Relaxed surfaces of Y12Co5Al (Immm)

Miller indices refer to the conventional cell with roughly a = 9.4 Å, b = 9.4 Å, c = 9.9 Å. A slab's termination, or an adsorbate's site, needn't be the most stable one. Unless it was free, the lattice is the bulk crystal's, which may come from another functional.

A (010) slab with C added as an adsorbate (2 Al, 1 C, 10 Co and 24 Y atoms), relaxed in RPBE with the first 18 atoms held:
37
Lattice="9.5408 0 0 0 9.9645 0 0 0 24.0107" pbc="T T F"
Y 0 3.216 6.547
Y 0 6.748 6.547
Y 1.912 0 6.724
Y 7.628 0 6.724
Co 0 1.267 8.121
Co 0 8.698 8.121
Y 2.999 3.064 8.329
Y 6.542 3.064 8.329
Y 2.999 6.901 8.329
Y 6.542 6.901 8.329
Al 4.77 0 8.394
Co 1.099 4.982 8.487
Co 8.442 4.982 8.487
Co 4.77 4.982 9.337
Y 1.854 0 10.191
Y 7.687 0 10.191
Y 0 3.048 10.281
Y 0 6.917 10.281
Y 4.769 2.001 11.195
Y 4.769 7.963 11.195
Y 2.917 4.982 11.325
Y 6.64 4.982 11.34
Co 0.054 0 12.153
Co 5.725 0 12.743
Co 3.506 0 12.806
Y 1.776 1.948 13.198
Al 0.024 4.982 13.156
Y 1.776 8.017 13.198
Y 7.743 1.806 13.271
Y 7.743 8.159 13.271
Co 4.823 3.756 13.412
Co 4.823 6.209 13.412
C 6.451 0 14.469
Y 2.909 4.982 14.817
Y 6.729 4.982 14.81
Y 4.812 1.648 14.992
Y 4.812 8.316 14.992

A (010) slab with C added as an adsorbate (2 Al, 1 C, 10 Co and 24 Y atoms), relaxed in RPBE with the first 18 atoms held:
37
Lattice="9.5408 0 0 0 9.9645 0 0 0 24.0107" pbc="T T F"
Y 0 3.216 6.547
Y 0 6.748 6.547
Y 1.912 0 6.724
Y 7.628 0 6.724
Co 0 1.267 8.121
Co 0 8.698 8.121
Y 2.999 3.064 8.329
Y 6.542 3.064 8.329
Y 2.999 6.901 8.329
Y 6.542 6.901 8.329
Al 4.77 0 8.394
Co 1.099 4.982 8.487
Co 8.442 4.982 8.487
Co 4.77 4.982 9.337
Y 1.854 0 10.191
Y 7.687 0 10.191
Y 0 3.048 10.281
Y 0 6.917 10.281
Y 4.82 8.022 11.246
Y 4.843 1.982 11.329
Y 2.828 5.039 11.278
Y 6.582 4.932 11.39
Co 0.055 9.917 12.13
Co 5.959 9.862 12.99
Co 3.742 0.02 13.061
Y 1.851 2.025 13.129
Al 9.431 5.034 13.126
Y 7.861 8.017 13.198
Y 1.859 8.081 13.187
Y 7.845 1.876 13.27
C 5.967 3.255 13.29
Co 4.241 4.028 13.372
Co 4.363 6.359 13.461
Y 6.59 4.978 14.744
Y 4.817 1.897 14.854
Y 2.546 5.097 14.999
Y 4.84 8.273 15.013

A (010) slab (2 Al, 10 Co and 24 Y atoms), relaxed in RPBE with the first 18 atoms held:
36
Lattice="9.5408 0 0 0 9.9645 0 0 0 24.0107" pbc="T T F"
Y 0 3.216 6.547
Y 0 6.748 6.547
Y 1.912 0 6.724
Y 7.628 0 6.724
Co 0 1.267 8.121
Co 0 8.698 8.121
Y 2.999 3.064 8.329
Y 6.542 3.064 8.329
Y 2.999 6.901 8.329
Y 6.542 6.901 8.329
Al 4.77 0 8.394
Co 1.099 4.982 8.487
Co 8.442 4.982 8.487
Co 4.77 4.982 9.337
Y 1.854 0 10.191
Y 7.687 0 10.191
Y 0 3.048 10.281
Y 0 6.917 10.281
Y 4.77 1.934 11.23
Y 4.77 8.031 11.23
Y 2.921 4.982 11.325
Y 6.62 4.982 11.327
Co 0.005 0 12.176
Co 3.677 0 13.026
Co 5.872 0 13.017
Al 0.001 4.982 13.112
Y 1.773 1.921 13.184
Y 7.766 1.924 13.181
Y 1.773 8.044 13.184
Y 7.766 8.041 13.181
Co 4.778 3.7 13.392
Co 4.778 6.264 13.392
Y 2.866 4.982 14.781
Y 6.679 4.982 14.787
Y 4.77 1.762 14.972
Y 4.77 8.202 14.972

A (010) slab with O added as an adsorbate (2 Al, 10 Co, 1 O and 24 Y atoms), relaxed in RPBE with the first 18 atoms held:
37
Lattice="9.5408 0 0 0 9.9645 0 0 0 24.0107" pbc="T T F"
Y 0 3.216 6.547
Y 0 6.748 6.547
Y 1.912 0 6.724
Y 7.628 0 6.724
Co 0 1.267 8.121
Co 0 8.698 8.121
Y 2.999 3.064 8.329
Y 6.542 3.064 8.329
Y 2.999 6.901 8.329
Y 6.542 6.901 8.329
Al 4.77 0 8.394
Co 1.099 4.982 8.487
Co 8.442 4.982 8.487
Co 4.77 4.982 9.337
Y 1.854 0 10.191
Y 7.687 0 10.191
Y 0 3.048 10.281
Y 0 6.917 10.281
Y 4.791 8.001 11.24
Y 4.72 1.96 11.258
Y 2.919 4.996 11.323
Y 6.67 4.996 11.29
Co 9.504 9.882 12.165
Co 5.839 0.002 12.953
Co 3.638 9.939 12.995
Y 7.655 1.985 13.126
Al 0.029 5.004 13.088
Y 1.771 7.968 13.123
Y 7.789 8.111 13.216
Co 5.193 3.809 13.332
Y 1.65 1.81 13.408
Co 4.696 6.054 13.356
Y 2.725 4.808 14.897
Y 6.824 5.023 14.857
Y 4.733 8.142 14.875
Y 4.6 1.838 14.977
O 2.642 2.713 15.224

A (010) slab with O added as an adsorbate (2 Al, 10 Co, 1 O and 24 Y atoms), relaxed in RPBE with the first 18 atoms held:
37
Lattice="9.5408 0 0 0 9.9645 0 0 0 24.0107" pbc="T T F"
Y 0 3.216 6.547
Y 0 6.748 6.547
Y 1.912 0 6.724
Y 7.628 0 6.724
Co 0 1.267 8.121
Co 0 8.698 8.121
Y 2.999 3.064 8.329
Y 6.542 3.064 8.329
Y 2.999 6.901 8.329
Y 6.542 6.901 8.329
Al 4.77 0 8.394
Co 1.099 4.982 8.487
Co 8.442 4.982 8.487
Co 4.77 4.982 9.337
Y 1.854 0 10.191
Y 7.687 0 10.191
Y 0 3.048 10.281
Y 0 6.917 10.281
Y 4.77 1.928 11.241
Y 4.77 8.01 11.196
Y 2.877 4.987 11.316
Y 6.664 4.987 11.316
Co 0 0 12.175
Co 3.668 9.947 13.019
Co 5.872 9.947 13.019
Co 4.77 6.12 13.112
Y 1.774 1.922 13.191
Y 7.767 1.922 13.191
Al 0 5.012 13.163
Y 1.767 8.019 13.171
Y 7.773 8.019 13.171
Co 4.77 3.79 13.371
Y 4.77 1.705 14.924
Y 3.063 5.044 15.032
Y 6.478 5.044 15.032
Y 4.77 8.024 14.983
O 4.77 6.049 16.015

A (010) slab with Y2 beyond the crystal's formula (3 Al, 15 Co and 38 Y atoms, net moment 5.4 μB), relaxed in r2SCAN:
56
Lattice="9.5213 0 0 0 9.8972 0 0 0 30.1345" pbc="T T F"
Y 3.642 4.949 8.25
Y 0.149 3.125 8.49
Y 0.149 6.772 8.49
Y 2.063 0 8.63
Y 7.651 0 8.77
Co 1.47 4.949 10.003
Co 0.147 1.116 10.219
Y 6.508 3.063 10.152
Y 6.508 6.835 10.152
Co 0.147 8.781 10.219
Co 8.691 4.949 10.308
Al 4.862 0 10.47
Y 2.949 2.686 10.536
Y 2.949 7.212 10.536
Co 4.555 4.949 10.729
Y 9.413 3.135 12.17
Y 9.413 6.762 12.17
Y 7.735 0 12.306
Y 1.704 0 12.405
Y 6.471 4.949 13.088
Y 4.836 1.839 13.208
Y 2.945 4.949 13.172
Y 4.836 8.058 13.208
Co 5.893 0 14.994
Y 1.837 2.145 15.041
Y 1.837 7.752 15.041
Co 0 0 15.067
Co 3.628 0 15.141
Y 7.684 2.145 15.094
Co 4.761 3.862 15.067
Al 0 4.949 15.067
Co 4.761 6.035 15.067
Y 7.684 7.752 15.094
Y 4.685 1.839 16.927
Y 4.685 8.058 16.927
Y 3.051 4.949 17.046
Y 6.576 4.949 16.963
Y 7.818 0 17.73
Y 1.786 0 17.829
Y 0.108 3.135 17.965
Y 0.108 6.762 17.965
Co 4.966 4.949 19.406
Y 6.572 2.686 19.598
Y 6.572 7.212 19.598
Al 4.659 0 19.665
Co 0.83 4.949 19.827
Co 9.374 1.116 19.916
Co 9.374 8.781 19.916
Y 3.014 3.063 19.982
Y 3.014 6.835 19.982
Co 8.051 4.949 20.131
Y 1.87 0 21.365
Y 7.458 0 21.505
Y 9.372 3.125 21.644
Y 9.372 6.772 21.644
Y 5.879 4.949 21.885

A (010) slab with Y2 beyond the crystal's formula (6 Al, 30 Co and 74 Y atoms, net moment 9.1 μB), relaxed in r2SCAN:
110
Lattice="9.8972 0 0 0 19.0426 0 0 0 30.1345" pbc="T T F"
Y 4.949 5.8 8.279
Y 3.127 0.046 8.517
Y 6.77 0.046 8.517
Y 3.132 9.337 8.511
Y 6.766 9.337 8.511
Y 0 7.46 8.647
Y 0 2.004 8.73
Y 0 11.427 8.817
Y 0 17.034 8.759
Co 4.949 7.941 9.977
Co 1.114 0.017 10.195
Co 8.783 0.017 10.195
Y 2.969 3.094 10.215
Y 6.928 3.094 10.215
Co 1.118 9.372 10.234
Co 8.779 9.372 10.234
Y 3.149 12.445 10.238
Y 6.748 12.445 10.238
Y 3.08 16.045 10.211
Y 6.817 16.045 10.211
Co 4.949 1.203 10.332
Co 4.949 10.211 10.34
Co 4.949 18.052 10.329
Al 0 14.246 10.379
Al 0 4.705 10.542
Y 2.671 6.569 10.566
Y 7.226 6.569 10.566
Co 4.949 4.956 10.767
Co 4.949 14.285 11.302
Y 3.103 0.038 12.149
Y 6.794 0.038 12.149
Y 3.118 9.578 12.194
Y 6.779 9.578 12.194
Y 0 1.767 12.287
Y 0 11.334 12.309
Y 0 17.253 12.278
Y 0 7.827 12.41
Y 1.927 14.268 13.046
Y 7.971 14.268 13.046
Y 4.949 3.012 13.087
Y 4.949 6.53 13.185
Y 4.949 12.419 13.22
Y 4.949 16.196 13.179
Y 1.821 4.707 13.288
Y 8.076 4.707 13.288
Co 0 13.164 14.853
Co 0 15.39 14.944
Co 3.858 14.319 15.038
Co 6.04 14.319 15.038
Y 2.111 17.217 15.047
Y 7.787 17.217 15.047
Co 0 0 15.067
Al 4.949 0 15.067
Y 2.111 1.826 15.088
Y 7.787 1.826 15.088
Co 3.858 4.724 15.097
Co 6.04 4.724 15.097
Y 2.107 7.668 15.066
Y 7.79 7.668 15.066
Co 0 9.521 15.067
Al 4.949 9.521 15.067
Y 2.107 11.375 15.068
Y 7.79 11.375 15.068
Co 0 3.652 15.19
Co 0 5.878 15.282
Y 1.821 14.336 16.847
Y 8.076 14.336 16.847
Y 4.949 6.624 16.915
Y 4.949 12.513 16.95
Y 4.949 2.847 16.956
Y 4.949 16.03 17.048
Y 1.927 4.775 17.089
Y 7.971 4.775 17.089
Y 0 11.216 17.725
Y 0 7.709 17.825
Y 0 17.275 17.847
Y 0 1.79 17.857
Y 3.118 9.465 17.94
Y 6.779 9.465 17.94
Y 3.103 19.004 17.985
Y 6.794 19.004 17.985
Co 4.949 4.757 18.833
Co 4.949 14.086 19.368
Y 2.671 12.473 19.568
Y 7.226 12.473 19.568
Al 0 14.337 19.593
Co 4.949 0.991 19.806
Al 0 4.797 19.755
Co 4.949 8.832 19.795
Co 4.949 17.839 19.803
Y 3.08 2.998 19.923
Y 6.817 2.998 19.923
Y 3.149 6.598 19.896
Y 6.748 6.598 19.896
Co 1.118 9.671 19.9
Co 8.779 9.671 19.9
Y 2.969 15.949 19.92
Y 6.928 15.949 19.92
Co 1.114 19.026 19.94
Co 8.783 19.026 19.94
Co 4.949 11.101 20.158
Y 0 7.616 21.317
Y 0 2.009 21.376
Y 0 17.039 21.405
Y 0 11.583 21.488
Y 3.132 9.706 21.623
Y 6.766 9.706 21.623
Y 3.127 18.997 21.618
Y 6.77 18.997 21.618
Y 4.949 13.242 21.855

A (010) slab with Y8 beyond the crystal's formula (2 Al, 10 Co and 32 Y atoms), relaxed in r2SCAN:
44
Lattice="9.5213 0 0 0 9.8972 0 0 0 25.6538" pbc="T T F"
Y 4.761 1.756 7.72
Y 4.761 8.141 7.72
Y 3.05 4.949 8.017
Y 6.471 4.949 8.017
Y 0 3.059 8.538
Y 0 6.839 8.538
Y 1.868 0 8.669
Y 7.653 0 8.669
Co 1.164 4.949 10.195
Co 8.357 4.949 10.195
Al 4.761 0 10.437
Co 0 1.099 10.414
Co 4.761 4.949 10.391
Co 0 8.798 10.414
Y 2.92 2.78 10.527
Y 6.601 2.78 10.527
Y 2.92 7.118 10.527
Y 6.601 7.118 10.527
Y 0 3.169 12.261
Y 0 6.728 12.261
Y 1.715 0 12.451
Y 7.806 0 12.451
Y 3.046 4.949 13.203
Y 6.476 4.949 13.203
Y 4.761 1.779 13.392
Y 4.761 8.118 13.392
Y 1.841 2.169 15.126
Y 7.681 2.169 15.126
Y 1.841 7.728 15.126
Y 7.681 7.728 15.126
Co 4.761 3.849 15.239
Al 0 4.949 15.217
Co 4.761 6.048 15.239
Co 0 0 15.262
Co 3.597 0 15.459
Co 5.924 0 15.459
Y 2.892 4.949 16.984
Y 6.629 4.949 16.984
Y 4.761 1.89 17.116
Y 4.761 8.007 17.116
Y 1.711 0 17.637
Y 7.81 0 17.637
Y 0 3.193 17.934
Y 0 6.705 17.934

A (010) slab with Y12 beyond the crystal's formula (4 Al, 20 Co and 60 Y atoms), relaxed in r2SCAN:
84
Lattice="9.5213 0 0 0 19.7944 0 0 0 25.6538" pbc="T T F"
Y 0 13.11 7.699
Y 0 16.591 7.729
Y 1.683 9.97 8.066
Y 7.839 9.97 8.066
Y 1.682 19.72 8.113
Y 7.839 19.72 8.113
Y 4.761 11.681 8.638
Y 4.761 1.719 8.715
Y 4.761 8.183 8.663
Y 2.931 14.851 8.674
Y 6.59 14.851 8.674
Y 4.761 18.01 8.69
Y 2.869 4.946 8.76
Y 6.652 4.946 8.76
Co 3.292 9.9 10.231
Co 6.229 9.9 10.231
Co 4.761 6.091 10.332
Co 3.279 19.792 10.283
Co 6.242 19.792 10.283
Co 4.761 3.842 10.37
Co 0 9.949 10.418
Co 4.761 13.729 10.425
Y 1.722 2.229 10.541
Y 7.8 2.229 10.541
Y 1.731 7.676 10.508
Y 7.791 7.676 10.508
Al 0 14.842 10.456
Co 4.761 15.92 10.463
Co 0 19.745 10.47
Y 1.796 12.15 10.554
Y 7.726 12.15 10.554
Y 1.786 17.534 10.595
Y 7.736 17.534 10.595
Al 0 4.952 10.655
Y 4.761 1.732 12.186
Y 4.761 8.182 12.163
Y 4.761 11.614 12.197
Y 4.761 18.067 12.211
Y 3.051 4.957 12.475
Y 6.47 4.957 12.475
Y 3.073 14.836 12.534
Y 6.449 14.836 12.534
Y 1.688 9.91 13.119
Y 7.833 9.91 13.119
Y 1.71 19.788 13.179
Y 7.811 19.788 13.179
Y 0 6.679 13.442
Y 0 3.218 13.467
Y 0 13.132 13.456
Y 0 16.563 13.49
Al 4.761 -0.001 14.998
Y 3.039 2.722 15.112
Y 6.482 2.722 15.112
Y 2.975 7.211 15.058
Y 6.546 7.211 15.058
Y 2.965 12.595 15.099
Y 6.556 12.595 15.099
Y 3.03 17.07 15.145
Y 6.491 17.07 15.145
Co 4.761 5 15.183
Co 0 8.825 15.19
Al 4.761 9.903 15.198
Co 0 11.016 15.229
Co 4.761 14.796 15.235
Co 0 1.109 15.283
Co 0 18.654 15.321
Co 1.482 4.953 15.37
Co 8.04 4.953 15.37
Co 1.469 14.845 15.422
Co 8.053 14.845 15.422
Y 1.891 0.005 16.894
Y 7.631 0.005 16.894
Y 0 3.232 16.938
Y 0 6.735 16.964
Y 1.83 9.894 16.979
Y 7.692 9.894 16.979
Y 0 13.065 17.015
Y 0 16.562 16.99
Y 3.079 5.025 17.54
Y 6.443 5.025 17.54
Y 3.078 14.776 17.587
Y 6.443 14.776 17.587
Y 4.761 8.154 17.924
Y 4.761 11.635 17.954

A (010) slab with AlCo3Y20 beyond the crystal's formula (6 Al, 28 Co and 80 Y atoms, net moment 14.4 μB), relaxed in r2SCAN:
114
Lattice="9.8972 0 0 0 19.0426 0 0 0 30.3649" pbc="T T F"
Y 1.729 14.282 7.687
Y 8.168 14.282 7.687
Y 4.949 12.59 7.997
Y 4.949 15.974 7.997
Y 3.138 9.563 8.574
Y 6.759 9.563 8.574
Y 3.138 19.001 8.574
Y 6.759 19.001 8.574
Y 0 11.289 8.705
Y 0 17.275 8.705
Y 0 2.128 8.804
Y 0 7.393 8.804
Co 4.949 10.826 10.177
Co 4.949 17.738 10.177
Co 1.128 0.245 10.339
Co 8.769 0.245 10.339
Co 1.128 9.276 10.339
Co 8.769 9.276 10.339
Al 0 14.282 10.373
Co 4.949 14.282 10.422
Y 2.96 2.863 10.461
Y 6.937 2.863 10.461
Y 2.96 6.658 10.461
Y 6.937 6.658 10.461
Y 2.765 12.461 10.505
Y 7.132 12.461 10.505
Y 2.765 16.103 10.505
Y 7.132 16.103 10.505
Co 4.949 0.94 10.553
Al 0 4.761 10.595
Co 4.949 8.581 10.553
Y 3.131 0.042 12.322
Y 6.767 0.042 12.322
Y 3.131 9.479 12.322
Y 6.767 9.479 12.322
Y 0 1.839 12.442
Y 0 7.682 12.442
Y 0 11.154 12.438
Y 0 17.41 12.438
Y 4.949 12.533 13.176
Y 4.949 16.031 13.176
Y 1.832 4.761 13.312
Y 8.065 4.761 13.312
Y 1.787 14.282 13.316
Y 8.11 14.282 13.316
Y 4.949 2.944 13.355
Y 4.949 6.577 13.355
Y 2.113 11.366 15.148
Y 7.785 11.366 15.148
Co 3.863 14.282 15.134
Co 6.035 14.282 15.134
Y 2.113 17.198 15.148
Y 7.785 17.198 15.148
Co 0 0 15.182
Al 4.949 0 15.182
Y 2.113 1.844 15.217
Y 7.785 1.844 15.217
Co 0 3.632 15.167
Co 3.863 4.761 15.231
Co 6.035 4.761 15.231
Co 0 5.889 15.167
Y 2.113 7.677 15.217
Y 7.785 7.677 15.217
Co 0 9.521 15.182
Al 4.949 9.521 15.182
Co 0 13.154 15.198
Co 0 15.41 15.198
Y 1.787 4.761 17.049
Y 8.11 4.761 17.049
Y 4.949 12.466 17.01
Y 4.949 16.098 17.01
Y 1.832 14.282 17.053
Y 8.065 14.282 17.053
Y 4.949 3.011 17.189
Y 4.949 6.51 17.189
Y 0 1.633 17.927
Y 0 7.889 17.927
Y 0 11.36 17.923
Y 0 17.204 17.923
Y 3.131 9.563 18.043
Y 6.767 9.563 18.043
Y 3.131 19 18.043
Y 6.767 19 18.043
Co 4.949 10.461 19.812
Al 0 14.282 19.77
Co 4.949 18.103 19.812
Y 2.765 2.94 19.86
Y 7.132 2.94 19.86
Co 4.949 4.761 19.943
Y 2.765 6.582 19.86
Y 7.132 6.582 19.86
Y 2.96 12.384 19.904
Y 6.937 12.384 19.904
Y 2.96 16.18 19.904
Y 6.937 16.18 19.904
Al 0 4.761 19.992
Co 1.128 9.767 20.026
Co 8.769 9.767 20.026
Co 1.128 18.797 20.026
Co 8.769 18.797 20.026
Co 4.949 1.305 20.188
Co 4.949 8.217 20.188
Y 0 11.65 21.561
Y 0 16.914 21.561
Y 0 1.768 21.66
Y 0 7.754 21.66
Y 3.138 0.041 21.791
Y 6.759 0.041 21.791
Y 3.138 9.48 21.791
Y 6.759 9.48 21.791
Y 4.949 3.069 22.367
Y 4.949 6.452 22.367
Y 1.729 4.761 22.678
Y 8.168 4.761 22.678

A (010) slab with Co10Y28 beyond the crystal's formula (4 Al, 30 Co and 76 Y atoms, net moment 11.5 μB), relaxed in r2SCAN:
110
Lattice="9.8972 0 0 0 19.0426 0 0 0 30.1345" pbc="T T F"
Y 4.949 15.459 8.198
Y 4.949 5.766 8.275
Y 3.137 9.274 8.48
Y 6.76 9.274 8.48
Y 0 17.27 8.532
Y 3.144 18.952 8.478
Y 6.753 18.952 8.478
Y 0 7.372 8.618
Y 0 11.138 8.707
Y 0 1.955 8.755
Co 4.949 7.892 9.965
Co 4.949 17.614 10.001
Y 3.213 12.445 10.106
Y 6.684 12.445 10.106
Y 3.05 3.009 10.205
Y 6.847 3.009 10.205
Co 1.126 9.282 10.218
Co 8.771 9.282 10.218
Co 1.129 18.98 10.222
Co 8.768 18.98 10.222
Co 4.949 0.867 10.329
Co 4.949 10.172 10.288
Al 0 4.654 10.524
Y 2.726 16.149 10.495
Y 7.171 16.149 10.495
Y 2.672 6.537 10.564
Y 7.226 6.537 10.564
Co 4.949 14.489 10.674
Co 4.949 4.941 10.782
Y 3.14 0.106 12.178
Y 6.757 0.106 12.178
Y 3.14 9.612 12.17
Y 6.757 9.612 12.17
Y 0 1.811 12.315
Y 0 7.78 12.424
Y 0 11.231 12.353
Y 0 17.405 12.411
Y 4.949 12.581 13.047
Y 4.949 3.045 13.125
Y 4.949 16.107 13.149
Y 4.949 6.564 13.183
Y 1.873 14.214 13.202
Y 8.024 14.214 13.202
Y 1.839 4.679 13.258
Y 8.059 4.679 13.258
Co 0 13.129 14.894
Co 3.86 14.272 15.027
Co 6.037 14.272 15.027
Y 2.142 17.207 15.031
Y 7.755 17.207 15.031
Co 0 0 15.067
Al 4.949 0 15.067
Y 2.142 1.836 15.104
Y 7.755 1.836 15.104
Co 0 3.645 15.051
Co 3.86 4.771 15.108
Co 6.037 4.771 15.108
Y 2.163 7.679 15.051
Y 7.734 7.679 15.051
Co 0 9.521 15.067
Al 4.949 9.521 15.067
Y 2.163 11.364 15.083
Y 7.734 11.364 15.083
Co 0 15.398 15.083
Co 0 5.914 15.241
Y 1.873 4.829 16.933
Y 8.024 4.829 16.933
Y 1.839 14.364 16.877
Y 8.059 14.364 16.877
Y 4.949 2.936 16.985
Y 4.949 12.479 16.952
Y 4.949 15.997 17.01
Y 4.949 6.462 17.088
Y 0 1.637 17.723
Y 0 11.263 17.71
Y 0 7.812 17.782
Y 0 17.232 17.82
Y 3.14 9.43 17.964
Y 6.757 9.43 17.964
Y 3.14 18.937 17.956
Y 6.757 18.937 17.956
Co 4.949 14.102 19.353
Co 4.949 4.553 19.461
Y 2.726 2.894 19.64
Y 7.171 2.894 19.64
Y 2.672 12.506 19.57
Y 7.226 12.506 19.57
Al 0 14.388 19.61
Co 4.949 8.871 19.846
Co 4.949 18.176 19.806
Co 1.129 0.063 19.913
Co 8.768 0.063 19.913
Co 1.126 9.761 19.917
Co 8.771 9.761 19.917
Y 3.05 16.034 19.93
Y 6.847 16.034 19.93
Y 3.213 6.597 20.028
Y 6.684 6.597 20.028
Co 4.949 1.429 20.134
Co 4.949 11.151 20.169
Y 0 7.904 21.428
Y 0 17.087 21.379
Y 0 11.67 21.517
Y 0 1.773 21.603
Y 3.144 0.091 21.657
Y 6.753 0.091 21.657
Y 3.137 9.768 21.654
Y 6.76 9.768 21.654
Y 4.949 3.583 21.937
Y 4.949 13.276 21.859

A (010) slab (3 Al, 15 Co and 36 Y atoms, net moment 4.1 μB), relaxed in r2SCAN:
54
Lattice="9.5213 0 0 0 9.8972 0 0 0 28.7319" pbc="T T F"
Y 0 3.126 7.841
Y 0 6.772 7.841
Y 2.006 0 8.066
Y 7.515 0 8.066
Co 0 1.114 9.517
Y 3.003 3.045 9.549
Y 6.518 3.045 9.549
Y 3.003 6.852 9.549
Y 6.518 6.852 9.549
Co 0 8.784 9.517
Al 4.761 0 9.736
Co 1.087 4.949 9.673
Co 8.434 4.949 9.673
Co 4.761 4.949 10.55
Y 0 3.087 11.483
Y 0 6.811 11.483
Y 1.788 0 11.595
Y 7.733 0 11.595
Y 4.761 1.892 12.429
Y 4.761 8.005 12.429
Y 2.897 4.949 12.487
Y 6.624 4.949 12.487
Co 0 0 14.366
Co 3.662 0 14.366
Co 5.859 0 14.366
Y 1.85 2.079 14.366
Y 7.671 2.079 14.366
Co 4.761 3.856 14.366
Al 0 4.949 14.366
Co 4.761 6.041 14.366
Y 1.85 7.819 14.366
Y 7.671 7.819 14.366
Y 2.897 4.949 16.245
Y 6.624 4.949 16.245
Y 4.761 1.892 16.303
Y 4.761 8.005 16.303
Y 1.788 0 17.137
Y 7.733 0 17.137
Y 0 3.087 17.249
Y 0 6.811 17.249
Co 4.761 4.949 18.182
Al 4.761 0 18.996
Co 1.087 4.949 19.059
Co 8.434 4.949 19.059
Co 0 1.114 19.215
Y 3.003 3.045 19.183
Y 6.518 3.045 19.183
Y 3.003 6.852 19.183
Y 6.518 6.852 19.183
Co 0 8.784 19.215
Y 2.006 0 20.666
Y 7.515 0 20.666
Y 0 3.126 20.891
Y 0 6.772 20.891

A (010) slab with Y14 beyond the crystal's formula (4 Al, 20 Co and 62 Y atoms), relaxed in r2SCAN:
86
Lattice="9.8972 0 0 0 19.0426 0 0 0 25.6538" pbc="T T F"
Y 3.186 9.51 7.726
Y 6.66 9.51 7.713
Y 6.771 0.018 7.807
Y 9.883 1.679 8.1
Y 9.863 7.826 8.061
Y 9.865 11.203 8.05
Y 9.855 17.359 8.081
Y 8.114 14.295 8.64
Y 4.975 2.898 8.748
Y 8.113 4.732 8.667
Y 1.722 4.815 8.682
Y 4.947 6.565 8.695
Y 4.949 12.464 8.67
Y 1.727 14.227 8.663
Y 4.986 16.126 8.748
Co 0.038 15.742 10.228
Co 0.046 3.298 10.258
Co 9.878 6.195 10.276
Co 9.874 12.843 10.25
Co 3.808 4.642 10.409
Co 6.037 4.748 10.444
Al 4.926 9.517 10.432
Co 9.877 9.522 10.437
Co 6.035 14.281 10.406
Co 3.804 14.367 10.409
Co 9.893 19.036 10.44
Y 2.272 1.741 10.537
Y 2.198 11.31 10.543
Y 7.648 11.31 10.543
Y 2.268 17.306 10.505
Al 5.017 19.036 10.542
Y 7.698 1.787 10.589
Y 2.195 7.732 10.555
Y 7.658 7.725 10.555
Y 7.683 17.246 10.575
Y 1.72 4.747 12.219
Y 8.188 4.748 12.207
Y 1.692 14.3 12.207
Y 8.142 14.289 12.171
Y 4.963 3.03 12.511
Y 4.955 6.437 12.498
Y 4.915 12.605 12.494
Y 4.92 15.99 12.51
Y 9.883 11.245 13.142
Y 0.028 17.328 13.144
Y 0.034 1.67 13.16
Y 9.891 7.837 13.155
Y 3.229 9.529 13.435
Y 6.658 9.527 13.447
Y 3.257 19.018 13.447
Y 6.704 19.029 13.484
Y 2.751 2.965 15.111
Y 7.198 2.965 15.111
Y 2.754 6.543 15.099
Y 7.188 6.55 15.099
Y 2.677 12.535 15.117
Y 7.148 12.488 15.066
Al 9.828 14.281 15.112
Y 2.681 16.012 15.149
Y 7.162 16.071 15.08
Al 0.022 4.758 15.222
Co 4.968 4.753 15.217
Co 8.808 9.526 15.21
Co 1.141 9.632 15.244
Co 4.953 14.282 15.214
Co 1.144 18.95 15.244
Co 8.811 19.036 15.249
Co 4.971 1.431 15.404
Co 4.968 8.081 15.378
Co 4.902 10.977 15.397
Co 4.91 17.576 15.426
Y 9.87 11.376 16.903
Y 9.86 17.192 16.905
Y 3.221 0.049 16.991
Y -0.001 1.81 16.983
Y 0.002 7.71 16.959
Y 3.227 9.46 16.972
Y 6.733 9.542 16.987
Y 6.732 19.022 17.014
Y 4.981 3.072 17.604
Y 4.983 6.448 17.593
Y 4.964 12.596 17.555
Y 4.99 15.958 17.573
Y 8.075 14.259 17.846
Y 1.762 4.764 17.928
Y 8.186 4.765 17.941
